Relaxed surfaces of Rb4Te3S3 (P1)

Miller indices refer to the conventional cell with roughly a = 6.7 Å, b = 8.0 Å, c = 6.7 Å, alpha = 89.5°, beta = 110.0°, gamma = 89.6°. A slab's termination, or an adsorbate's site, needn't be the most stable one. Unless it was free, the lattice is the bulk crystal's, which may come from another functional.

A (100) slab (8 Rb, 6 S and 6 Te atoms), relaxed in r2SCAN+rVV10 with the first 7 atoms held:
20
Lattice="6.6996 0 0 0.013 7.9568 0 0 0 27.7911" pbc="T T F"
Te 4.751 5.798 11.98
S 6.357 4.325 13.105
Rb 2.898 3.072 13.454
S 4.798 0.344 14.337
Rb 1.595 6.85 14.375
Te 6.39 1.83 15.386
Rb 5.4 5.285 16.217
S 0.741 7.209 7.552
Rb 4.138 6.752 7.941
Te 1.567 1.191 8.645
Rb 0.871 4.925 9.957
S 4.117 4.272 10.215
Te 2.343 0.209 11.113
Rb 5.689 1.528 11.306
S 1.966 4.31 16.433
Rb 3.56 1.462 17.471
Te 0.258 0.245 17.647
Te 2.639 5.652 18.335
S 3.976 4.025 19.491
Rb 0.486 3.301 19.668

A (100) slab (16 Rb, 12 S and 12 Te atoms), relaxed in r2SCAN+rVV10 with the first 16 atoms held:
40
Lattice="7.9568 0 0 -0.0219 13.3992 0 0 0 28.6732" pbc="T T F"
Te 0.242 4.27 12.082
Te 0.231 10.969 12.082
Rb 1.526 0.957 12.178
Rb 1.516 7.656 12.178
Te 5.795 1.958 12.862
Te 5.784 8.657 12.862
S 4.324 0.35 13.988
S 4.313 7.05 13.988
Rb 3.066 3.806 14.337
Rb 3.055 10.506 14.337
S 0.341 1.902 15.219
S 0.33 8.602 15.219
Rb 6.842 5.116 15.257
Rb 6.831 11.815 15.257
Te 1.83 0.312 16.268
Te 1.819 7.012 16.268
Rb 2.522 1.648 8.437
S 7.376 5.893 8.428
S 7.87 13.134 8.663
Rb 6.717 2.727 9.05
Rb 6.944 9.114 9.076
Te 1.32 5.042 9.618
Te 1.511 11.634 9.707
S 4.223 2.533 10.977
Rb 4.98 5.819 10.95
S 4.29 9.246 10.978
Rb 5.123 12.447 10.98
Rb 5.244 1.261 17.219
S 4.259 4.558 17.169
S 4.149 11.432 17.166
Rb 4.811 7.693 18.259
Te 0.268 6.455 18.483
Rb 1.338 9.846 18.469
Te 0.248 13.189 18.504
Rb 1.507 3.198 18.597
Te 5.487 4.099 19.21
Te 5.403 11.077 19.209
S 4.189 2.382 20.213
S 3.851 9.894 20.573
Rb 3.03 13.002 21.067

A (001) slab (8 Rb, 6 S and 6 Te atoms), relaxed in r2SCAN+rVV10 with the first 6 atoms held:
20
Lattice="6.7176 0 0 -0.0061 7.9568 0 0 0 27.6795" pbc="T T F"
Te 4.5 6.13 11.871
Te 6.386 7.703 13.18
Rb 2.955 1.106 13.36
Rb 1.67 4.882 14.319
S 4.894 3.644 14.439
Te 6.415 2.151 15.62
S 0.486 4.024 8
Rb 3.955 4.935 8.054
Te 1.813 2.409 9.173
Rb 0.816 6.667 9.954
S 4.003 7.633 10.039
Rb 5.593 2.674 11.12
S 2.304 3.662 11.174
S 2.009 7.663 16.373
Rb 5.455 6.494 16.543
S 0.302 3.662 17.437
Rb 3.508 2.725 17.478
Te 2.339 6.318 18.35
Rb 0.491 1.18 19.621
Te 3.871 7.947 19.961

A (01-1) slab (12 Rb, 9 S and 9 Te atoms), relaxed in r2SCAN+rVV10 with the first 10 atoms held:
30
Lattice="6.7176 0 0 2.0709 10.202 0 0 0 30.1115" pbc="T T F"
Rb 5.451 1.499 12.918
S 1.917 2.4 13.694
Te 2.423 0.09 14.199
Te 6.409 4.843 14.643
S 4.888 6.747 14.653
Rb 1.664 7.788 15.333
Te 4.309 0.502 16.204
Rb 3.518 4.04 16.473
S 6.98 4.82 17.028
Rb 0.872 1.451 17.194
Rb 7.248 6.045 7.991
S 3.828 6.28 8.784
Te 4.546 4.005 9.146
S 4.904 0.601 9.769
Te 8.499 8.957 9.761
Rb 1.752 1.539 10.413
Te 6.398 4.472 11.143
Rb 5.519 8.05 11.441
S 2.257 8.72 12.111
Rb 2.973 5.379 12.184
Rb 5.453 7.725 17.97
S 2.029 8.551 18.673
Te 2.502 6.272 19.346
Te 4.429 0.931 19.54
S 2.83 2.764 19.534
Rb 6.036 3.971 20.293
Rb 1.681 0.429 21.584
Te 4.06 6.774 21.605
Rb 7.398 8.088 21.82
S 5.162 1.103 21.858

A (1-10) slab (12 Rb, 9 S and 9 Te atoms), relaxed in r2SCAN+rVV10 with the first 10 atoms held:
30
Lattice="6.6996 0 0 -2.0696 10.2096 0 0 0 30.0684" pbc="T T F"
Rb 5.387 1.335 12.927
S 2.002 0.789 13.8
Te 2.656 3.087 14.279
Te 4.308 8.33 14.441
S 2.716 6.513 14.552
Rb -0.5 5.406 15.489
S 4.261 2.642 16.078
Rb 1.58 9.537 16.416
Rb 0.803 1.882 17.134
Te 4.965 8.479 17.141
Rb -1.369 7.394 8.182
S 1.892 7.139 8.892
Te 2.684 9.382 9.336
Te -0.35 4.128 9.496
S 4.775 2.35 9.748
Rb 1.651 1.39 10.457
S 4.295 8.868 11.078
Rb 3.603 5.484 11.367
Te 0.312 4.518 12.142
Rb 0.852 8.119 12.175
Rb 3.263 5.303 17.857
S -0.107 4.771 18.735
Te 0.561 7.041 19.309
S 2.725 0.405 19.454
Te 4.368 2.177 19.538
Rb 3.646 9.272 20.503
S 2.027 6.439 21.168
Rb 1.486 3.052 21.294
Rb 5.225 5.651 21.799
Te 4.88 2.138 22.288

A (011) slab (12 Rb, 9 S and 9 Te atoms), relaxed in r2SCAN+rVV10 with the first 10 atoms held:
30
Lattice="6.7176 0 0 -2.0831 10.1825 0 0 0 29.8404" pbc="T T F"
S 1.917 9.484 12.927
Rb 1.67 6.054 13.006
Rb -1.267 8.529 13.636
S 4.894 5.163 13.874
Rb 2.955 2.508 14.619
Te 6.392 1.335 15.329
Te 2.423 9.471 15.292
Te -0.302 4.737 15.729
S 0.268 7.059 16.273
Rb 3.524 6.346 16.913
S 3.883 5.464 8.089
Rb 3.762 2.243 8.314
Rb 0.711 4.608 8.573
S 0.227 1.276 8.885
Rb 3.11 8.637 9.514
Te -0.297 7.548 10.297
Te 4.522 5.498 10.415
Te 1.723 0.757 10.743
S 2.302 3.08 11.307
Rb 5.591 2.368 11.987
S 2.018 3.282 17.792
Rb -0.423 10.025 17.973
Rb 5.507 2.424 18.658
S 2.735 9.143 18.861
Rb 0.758 6.42 19.521
Te 2.334 3.297 20.178
Te 4.165 5.344 20.503
Te 4.27 8.659 20.667
S 0.448 0.737 21.101
Rb 3.756 0.459 21.866

A (-111) slab (12 Rb, 9 S and 9 Te atoms), relaxed in r2SCAN+rVV10 with the first 10 atoms held:
30
Lattice="7.8807 0 0 -3.9088 9.6303 0 0 0 28.5836" pbc="T T F"
Rb -0.061 2.614 12.436
Te -0.347 6.238 12.54
Rb 3.924 8.223 13.243
S -2.132 5.39 13.934
Te 1.819 5.362 14.052
Te 3.801 2.574 14.239
S 5.652 0.993 14.539
S 1.948 1.042 14.639
Rb -0.085 7.995 15.645
Rb -0.267 3.247 16.148
Te 3.346 3.088 8.045
Rb -0.34 9.22 8.101
Rb 0.161 5.109 8.984
Te 5.785 2.357 9.1
S 1.799 2.205 9.664
Te 3.807 9.023 9.663
S 1.899 7.601 10.145
S -2.197 7.559 10.223
Rb 3.879 4.905 11.106
Rb 3.812 0.213 11.697
Rb 3.988 5.693 16.818
Te 3.781 9.289 17.122
Rb 3.895 1.618 17.69
S 1.898 8.5 18.41
S 1.698 3.953 18.805
Te -0.158 5.569 18.778
Te -2.053 8.481 18.845
S 5.806 4.089 19.09
Rb -0.222 1.63 20.079
Rb 3.438 6.19 20.376

A (110) slab (12 Rb, 9 S and 9 Te atoms), relaxed in r2SCAN+rVV10 with the first 12 atoms held:
30
Lattice="6.6996 0 0 2.0956 10.1963 0 0 0 30.1012" pbc="T T F"
Rb 5.745 0.849 12.183
Rb 3.678 7.063 12.934
S 4.098 3.72 13.044
Rb 7.482 4.69 13.389
S 6.894 8.218 13.812
Rb 2.898 0.701 14.833
S 6.357 1.896 15.346
Te 4.751 3.749 15.392
Te 8.486 8.719 15.561
Te 2.443 6.115 16.291
Rb 5.758 7.052 17.167
Rb 1.595 3.069 17.918
Rb 3.874 0.772 8.098
S 6.121 7.694 8.148
Rb 2.844 8.393 8.438
S 6.99 1.884 8.566
Rb 5.252 4.68 9.633
Te 1.725 2.514 10.406
S 1.737 5.919 10.403
Te 6.815 7.752 10.477
Te 4.48 10.15 11.294
S 4.172 9.972 17.975
Rb 5.501 0.662 18.436
S 4.829 4.192 18.901
Rb 2.895 6.969 19.815
S 6.39 8.018 20.219
Te 4.82 9.847 20.301
Te 6.401 4.745 20.647
Te 0.444 2.142 21.405
Rb 3.793 2.832 22.024

A (1-21) slab (16 Rb, 12 S and 12 Te atoms), relaxed in r2SCAN+rVV10 with the first 12 atoms held:
40
Lattice="10.8589 0 0 -0.018 11.2103 0 0 0 27.5801" pbc="T T F"
Rb 0.729 10.473 13.003
Rb 4.567 4.707 13.126
S 3.748 1.387 13.364
S 7.189 7.048 13.426
S 9.067 1.542 13.544
Te 1.679 6.991 13.497
Te 7.859 9.361 13.648
Te 8.529 3.904 13.807
Rb 4.302 9.328 14.037
Rb 1.144 3.443 14.078
Rb 6.165 2.038 15.8
Rb 9.985 7.482 15.923
S 8.843 7.563 8.104
Te 8.445 9.867 8.439
Rb 1.011 9.083 8.657
Rb 6.154 7.633 10.21
Rb 10.282 2.151 10.361
S 9.332 10.135 10.673
S 1.936 4.146 10.801
S 3.51 9.933 10.77
Te 2.45 6.476 10.897
Te 3.159 1.119 11.037
Te 7.455 4.119 11.173
Rb 9.747 6.722 11.23
Rb 6.563 0.652 11.397
S 1.757 9.902 16.201
S 3.657 4.262 16.297
Te 7.184 9.753 16.348
Te 2.481 0.978 16.593
Te 3.052 6.603 16.641
Rb 6.484 6.149 16.703
S 9.299 4.347 16.911
Rb 9.85 0.867 17.09
Rb 4.276 9.842 18.628
Rb 1.071 4.614 18.791
S 7.271 1.795 18.924
S 3.663 6.706 18.978
Te 8.313 3.919 19.094
Te 1.933 1.203 19.314
Rb 4.662 3.603 19.51

A (10-1) slab (12 Rb, 9 S and 9 Te atoms), relaxed in r2SCAN+rVV10 with the first 10 atoms held:
30
Lattice="7.8807 0 0 0.0162 7.9568 0 0 0 30.5876" pbc="T T F"
Rb 7.836 6.842 13.379
Rb 3.84 1.524 13.634
S 5.668 4.318 14.203
S 1.965 4.302 14.313
Te 3.817 5.792 14.846
Te 7.533 1.82 15.508
S 5.749 0.334 16.182
Te 1.819 0.244 16.263
Rb 7.63 5.273 16.802
Rb 3.924 3.063 17.208
Rb 3.689 6.64 8.135
Rb 7.776 1.709 8.211
S 1.67 4.272 8.956
S 5.832 4.276 8.961
Te 7.677 5.795 9.365
Te 3.564 1.83 10.047
S 1.776 0.321 10.693
Te 5.738 0.233 10.762
Rb 3.7 5.234 11.436
Rb 7.827 3.084 11.768
Rb 3.98 6.878 18.777
Rb 7.659 1.426 19.019
S 1.735 4.311 19.533
S 5.936 4.286 19.856
Te 7.802 5.8 20.293
Te 3.816 1.758 21.034
S 1.95 0.25 21.323
Te 5.882 0.177 22.02
Rb 3.611 5.399 22.08
Rb 0.265 2.874 22.286

A (11-1) slab (12 Rb, 9 S and 9 Te atoms), relaxed in r2SCAN+rVV10 with the first 10 atoms held:
30
Lattice="7.8807 0 0 -3.9395 9.6352 0 0 0 28.687" pbc="T T F"
Rb 3.81 3.706 12.434
Rb 3.644 8.08 12.679
Te 1.788 1.167 13.884
S 5.718 1.288 13.868
Te -0.378 2.895 14.149
S -2.243 5.694 14.478
S 1.934 5.619 14.56
Rb -0.076 8.243 15.22
Te 3.787 6.549 15.84
Rb 3.893 2.964 16.253
Rb 0.142 6.761 8.096
Rb 3.393 1.711 8.43
Te 5.771 4.223 9.077
Te 3.588 5.862 9.585
S 1.738 4.296 9.674
S -1.953 8.7 10.05
S 1.711 8.78 10.04
Rb -0.163 1.634 10.734
Te -0.14 9.598 11.395
Rb -0.223 6.001 11.792
Rb -0.198 0.59 16.821
Rb -0.228 5.068 17.132
S -2.114 7.863 18.18
Te 1.858 7.676 18.574
Te -0.31 9.372 18.776
S 1.714 2.769 18.913
S 5.916 2.487 19.03
Rb 4.08 5.119 19.581
Te -0.148 3.479 20.245
Rb 0.264 0.05 20.448

A (11-2) slab (16 Rb, 12 S and 12 Te atoms), relaxed in r2SCAN+rVV10 with the first 13 atoms held:
40
Lattice="10.4094 0 0 -3.0957 10.7744 0 0 0 29.1031" pbc="T T F"
S -1.307 6.842 12.366
S 4.993 8.545 12.474
S 0.024 9.951 13.878
Te 9.464 1.112 14.021
Rb 7.734 4.306 14.158
Te 0.185 7.539 14.183
Rb 3.622 5.774 14.559
Te 1.474 2.231 14.824
Rb 3.214 10.465 14.84
Rb 7.235 8.511 15.082
S 4.771 2.701 15.401
S 0.662 4.403 15.509
S 6.102 5.81 16.914
Te -2.69 9.66 7.273
Rb 9.375 1.961 8.301
Rb 4.792 2.955 8.45
Te -0.453 10.646 8.516
Rb 4.864 8.355 8.972
S 6.057 0.173 9.436
S 1.917 1.813 9.777
Te 3.412 5.354 10.689
S 7.435 3.279 10.792
Rb 1.522 8.507 11.12
Te 7.607 0.89 11.187
Rb -2.441 9.853 11.402
Te 5.786 6.369 11.747
Rb 0.221 3.93 11.832
Rb 4.296 1.986 12.109
Rb 3.527 0.036 17.135
Te 6.152 3.419 17.235
Te 2.018 7.56 17.232
Rb 9.489 1.823 17.436
Te 4.391 8.79 17.92
Rb 2.727 4.066 18.184
Rb -1.346 6.635 18.184
S 6.709 0.28 18.286
S -2.467 9.846 18.569
Te 1.735 0.514 20.186
S 0.452 2.53 20.248
Rb 5.613 10.726 20.829
